Relaxed surfaces of CaGd3N4 (Pm-3m)

Miller indices refer to the conventional cell with roughly a = 5.0 Å. A slab's termination, or an adsorbate's site, needn't be the most stable one. Unless it was free, the lattice is the bulk crystal's, which may come from another functional.

A (100) slab (3 Ca, 9 Gd and 12 N atoms, net moment 60 μB), relaxed in r2SCAN with the first 8 atoms held:
24
Lattice="4.9533 0 0 0 4.9533 0 0 0 27.7633" pbc="T T F"
Ca 0 0 12.643
N 2.477 0 12.643
N 0 2.477 12.643
Gd 2.477 2.477 12.643
N 0 0 15.12
Gd 2.477 0 15.12
Gd 0 2.477 15.12
N 2.477 2.477 15.12
Ca 0 0 7.671
Gd 2.477 2.477 7.723
N 2.477 0 7.829
N 0 2.477 7.829
N 2.477 2.477 10.099
N 0 0 10.174
Gd 2.477 0 10.16
Gd 0 2.477 10.16
Ca 0 0 17.598
N 2.477 0 17.648
N 0 2.477 17.648
Gd 2.477 2.477 17.588
N 2.477 2.477 19.92
Gd 2.477 0 20.005
Gd 0 2.477 20.005
N 0 0 20.087
